Relaxed surfaces of Cu20Si3Ge3 (R3m)

Miller indices refer to the conventional cell with roughly a = 12.1 Å, c = 14.8 Å. A slab's termination, or an adsorbate's site, needn't be the most stable one. Unless it was free, the lattice is the bulk crystal's, which may come from another functional.

A (11-20) slab (80 Cu, 12 Ge and 12 Si atoms), relaxed in r2SCAN with the first 36 atoms held:
104
Lattice="8.5741 0 0 0.0446 12.1413 0 0 0 24.7166" pbc="T T F"
Cu 3.396 0.039 10.628
Cu 7.634 6.011 10.63
Cu 2.607 8.195 10.852
Ge 7.045 10.081 11.02
Si 7.015 2.076 11.101
Cu 2.713 3.99 11.053
Cu 5.807 0.034 11.444
Ge 1.642 1.743 11.436
Cu 4.371 2.227 11.445
Cu 5.867 4.309 11.42
Cu 5.914 7.805 11.413
Si 1.666 10.445 11.396
Cu 0.019 3.9 11.502
Cu 1.523 6.048 11.473
Cu 8.568 8.177 11.483
Cu 4.273 9.939 11.456
Cu 8.325 0.007 11.582
Ge 4.05 6.12 11.592
Ge 4.028 0.05 13.125
Cu 8.347 6.078 13.135
Cu 8.545 2.106 13.233
Cu 0.041 9.97 13.214
Cu 1.545 12.119 13.244
Cu 5.892 1.734 13.304
Cu 4.251 3.869 13.261
Si 1.643 4.375 13.321
Cu 5.829 6.104 13.273
Ge 1.665 7.814 13.281
Cu 4.393 8.298 13.271
Cu 5.889 10.379 13.297
Si 7.037 8.147 13.615
Ge 7.023 4.01 13.697
Cu 2.735 10.061 13.664
Cu 2.585 2.125 13.865
Cu 3.419 6.11 14.089
Cu 7.656 12.081 14.086
Ge 3.568 6.153 6.593
Ge 6.636 9.797 7.107
Ge 1.458 1.654 7.169
Cu 4.243 9.952 7.234
Cu 8.426 11.6 7.188
Cu 0.051 3.745 7.324
Cu 1.286 6.051 7.264
Cu 5.441 7.518 7.325
Cu 0.168 8.599 7.305
Si 1.86 10.411 7.269
Cu 5.898 12.102 7.278
Cu 4.798 2.407 7.378
Cu 5.399 4.869 7.374
Si 7.225 1.793 7.538
Cu 2.683 4.003 7.606
Cu 2.621 8.136 7.793
Cu 3.465 0.094 7.914
Cu 7.554 6.048 8.016
Cu 1.299 0.001 9.231
Cu 6.87 3.795 9.182
Cu 6.995 8.274 9.2
Cu 2.814 2.123 9.266
Si 4.426 3.893 9.303
Cu 0.855 4.75 9.338
Cu 3.032 6.045 9.297
Cu 0.786 7.293 9.306
Si 4.521 8.386 9.333
Cu 5.338 10.789 9.317
Cu 7.4 0.067 9.358
Cu 5.304 1.321 9.38
Cu 0.205 2.226 9.448
Cu 0.39 9.872 9.418
Cu 2.883 10.136 9.378
Cu 5.51 6.129 9.492
Cu 5.488 0.058 15.225
Cu 0.367 3.801 15.298
Cu 2.86 4.065 15.339
Cu 5.326 7.391 15.337
Cu 0.227 8.297 15.268
Cu 0.763 1.222 15.41
Si 4.499 2.316 15.383
Cu 5.315 4.719 15.4
Cu 7.422 6.137 15.358
Si 4.448 9.963 15.414
Cu 0.877 10.821 15.378
Cu 3.055 12.116 15.42
Cu 6.973 2.203 15.517
Cu 1.322 6.072 15.486
Cu 2.836 8.194 15.45
Cu 6.892 9.866 15.535
Cu 7.577 12.118 16.7
Cu 3.487 6.165 16.803
Cu 2.599 2.066 16.923
Cu 2.706 10.074 17.11
Si 7.247 7.863 17.179
Cu 4.82 8.478 17.339
Cu 5.422 10.939 17.342
Cu 5.418 1.447 17.391
Cu 0.146 2.528 17.411
Si 1.838 4.34 17.448
Cu 5.875 6.031 17.439
Cu 0.074 9.816 17.392
Cu 4.221 3.881 17.482
Cu 8.404 5.529 17.529
Ge 1.48 7.724 17.547
Cu 1.308 12.122 17.452
Ge 6.614 3.726 17.61
Ge 3.545 0.083 18.124

A (01-12) slab (80 Cu, 12 Ge and 12 Si atoms), relaxed in r2SCAN with the first 36 atoms held:
104
Lattice="8.5741 0 0 0 12.1098 0 0 0 24.9362" pbc="T T F"
Cu 0.837 6.055 10.639
Cu 5.32 0 10.914
Ge 1.665 2.105 11.234
Cu 5.914 3.973 11.225
Cu 5.914 8.137 11.225
Ge 1.665 10.005 11.234
Cu 2.845 0 11.643
Si 7.037 1.77 11.568
Cu 8.568 3.903 11.598
Cu 2.607 4.534 11.616
Cu 7.072 6.055 11.616
Cu 2.607 7.576 11.616
Cu 8.568 8.207 11.598
Si 7.037 10.339 11.568
Cu 0.265 0 11.706
Cu 4.393 2.115 11.718
Cu 4.393 9.995 11.718
Si 4.582 6.055 11.796
Cu 0.459 6.055 13.141
Si 4.536 0 13.343
Cu 7.026 0 13.318
Cu 0.041 2.172 13.391
Cu 4.273 3.93 13.36
Cu 4.273 8.18 13.36
Cu 0.041 9.938 13.391
Cu 2.735 1.722 13.482
Ge 7.045 4.366 13.501
Cu 2.896 6.055 13.539
Ge 7.045 7.744 13.501
Cu 2.735 10.388 13.482
Cu 5.889 2.089 13.8
Cu 5.889 10.021 13.8
Si 1.666 3.99 13.866
Si 1.666 8.12 13.866
Cu 0.917 0 14.199
Cu 5.273 6.055 14.301
Ge 6.848 1.714 7.231
Ge 6.848 10.396 7.231
Si 4.688 6.055 7.269
Cu 0.136 0 7.362
Cu 4.179 2.19 7.424
Cu 8.536 3.717 7.427
Cu 2.869 4.474 7.379
Cu 7.146 6.055 7.414
Cu 2.869 7.636 7.379
Cu 8.536 8.393 7.427
Cu 4.179 9.92 7.424
Cu 2.755 0 7.46
Si 1.75 2.097 7.677
Cu 5.921 3.987 7.707
Cu 5.921 8.123 7.707
Si 1.75 10.013 7.677
Cu 0.912 6.055 8.083
Cu 5.188 0 8.164
Cu 8.393 2.174 9.442
Cu 1.568 3.905 9.423
Cu 7.655 4.714 9.442
Cu 7.655 7.396 9.442
Cu 1.568 8.204 9.423
Cu 8.393 9.936 9.442
Cu 1.271 0 9.503
Cu 3.401 1.3 9.548
Cu 5.864 2.101 9.521
Ge 4.112 3.832 9.473
Cu 3.037 6.055 9.479
Ge 4.112 8.278 9.473
Cu 5.864 10.009 9.521
Cu 3.401 10.809 9.548
Cu 7.326 0 9.559
Cu 5.541 6.055 9.575
Cu 3.057 0 15.435
Cu 5.583 0 15.503
Cu 7.722 1.308 15.515
Cu 5.836 3.952 15.546
Cu 1.232 6.055 15.472
Cu 5.836 8.158 15.546
Cu 7.722 10.802 15.515
Cu 1.605 2.183 15.618
Cu 8.433 3.88 15.574
Cu 3.319 4.687 15.585
Cu 3.319 7.422 15.585
Cu 8.433 8.23 15.574
Cu 1.605 9.927 15.618
Ge 4.148 2.211 15.661
Cu 7.311 6.055 15.712
Ge 4.148 9.899 15.661
Cu 0.947 0 16.834
Cu 5.198 6.055 17
Cu 6.02 2.076 17.33
Cu 6.02 10.034 17.33
Cu 7.232 0 17.597
Cu 8.5 2.327 17.592
Si 6.933 4.327 17.619
Cu 2.762 6.055 17.613
Si 6.933 7.783 17.619
Cu 8.5 9.783 17.592
Cu 2.939 1.388 17.66
Ge 1.818 3.865 17.659
Cu 4.329 3.858 17.675
Cu 0.139 6.055 17.733
Ge 1.818 8.245 17.659
Cu 4.329 8.252 17.675
Cu 2.939 10.722 17.66
Si 4.862 0 17.895

A (10-11) slab (80 Cu, 12 Ge and 12 Si atoms), relaxed in r2SCAN with the first 52 atoms held:
104
Lattice="8.5741 0 0 0.0223 8.5741 0 0 0 30.6567" pbc="T T F"
Cu 5.937 2.742 11.367
Cu 2.758 5.93 11.367
Cu 3.056 0.008 11.58
Cu 5.548 0.049 11.621
Cu 0.016 3.056 11.58
Cu 0.063 5.548 11.621
Cu 5.911 5.896 11.851
Cu 2.63 2.623 12.04
Cu 0.86 0.857 12.427
Cu 7.678 7.659 12.494
Cu 4.295 4.284 12.844
Cu 7.094 1.549 13.117
Cu 1.567 7.09 13.117
Si 4.605 1.676 13.244
Si 1.688 4.6 13.244
Ge 7.068 4.076 13.252
Ge 4.095 7.057 13.252
Cu 2.63 0.475 14.193
Cu 0.481 2.628 14.193
Cu 8.391 5.937 14.315
Cu 5.959 8.376 14.315
Cu 5.874 5.859 14.431
Cu 2.918 2.911 14.475
Cu 0.016 0.016 14.628
Cu 5.295 3.45 15.013
Cu 3.463 5.286 15.013
Ge 7.068 1.691 15.644
Ge 1.709 7.063 15.644
Cu 4.295 1.283 15.853
Cu 1.294 4.292 15.853
Cu 7.424 4.418 15.979
Cu 4.438 7.413 15.979
Si 7.081 7.063 16.116
Si 1.688 1.684 16.168
Cu 3.463 3.454 16.849
Cu 5.364 5.35 16.908
Cu 0.063 0.063 17.12
Cu 5.874 2.874 17.423
Cu 2.89 5.866 17.423
Cu 5.911 0.295 17.467
Cu 8.391 2.758 17.502
Cu 0.31 5.91 17.467
Cu 2.78 8.384 17.502
Ge 4.095 1.698 18.625
Ge 1.709 4.09 18.625
Si 7.081 4.563 18.623
Si 4.581 7.07 18.623
Cu 7.07 7.052 18.606
Cu 1.567 1.563 18.658
Cu 4.438 4.426 18.973
Cu 7.678 0.942 19.228
Cu 0.962 7.676 19.228
Ge 6.686 1.203 6.883
Ge 1.22 6.683 6.883
Cu 4.231 1.326 7.503
Cu 1.337 4.227 7.503
Cu 7.507 4.632 7.606
Si 7.023 7.005 7.55
Cu 4.651 7.495 7.606
Si 1.957 1.952 7.696
Cu 3.671 3.662 8.016
Cu 8.557 8.535 8.414
Cu 8.318 2.443 8.466
Cu 5.434 5.42 8.473
Cu 2.464 8.312 8.466
Cu 5.918 2.902 8.737
Cu 2.917 5.911 8.737
Cu 5.913 0.382 9.106
Cu 0.397 5.912 9.106
Ge 4 1.776 10.003
Ge 1.787 3.996 10.003
Cu 1.512 1.508 10.061
Si 7.113 4.493 10.056
Cu 7.04 7.022 10.073
Si 4.511 7.101 10.056
Cu 4.387 4.376 10.381
Cu 7.705 0.937 10.628
Cu 0.957 7.702 10.628
Cu 5.875 2.728 20.057
Cu 8.492 3.101 20.081
Cu 2.743 5.868 20.057
Cu 3.123 8.484 20.081
Cu 5.578 0.091 20.21
Cu 0.106 5.578 20.21
Cu 5.943 5.927 20.353
Cu 2.719 2.712 20.577
Cu 0.898 0.896 20.886
Cu 7.75 7.73 21.008
Cu 4.386 4.375 21.346
Cu 7.204 1.706 21.841
Cu 1.725 7.199 21.841
Si 4.857 1.553 22.157
Ge 7.594 4.182 22.193
Si 1.566 4.853 22.157
Ge 4.202 7.583 22.193
Cu 2.63 0.853 22.54
Cu 0.86 2.628 22.54
Cu 5.894 5.879 22.803
Cu 8.278 6.393 22.943
Cu 6.414 8.261 22.943
Cu 3.163 3.155 23.02
Cu 0.22 0.22 23.084
Cu 5.566 3.485 23.235
Cu 3.499 5.557 23.235
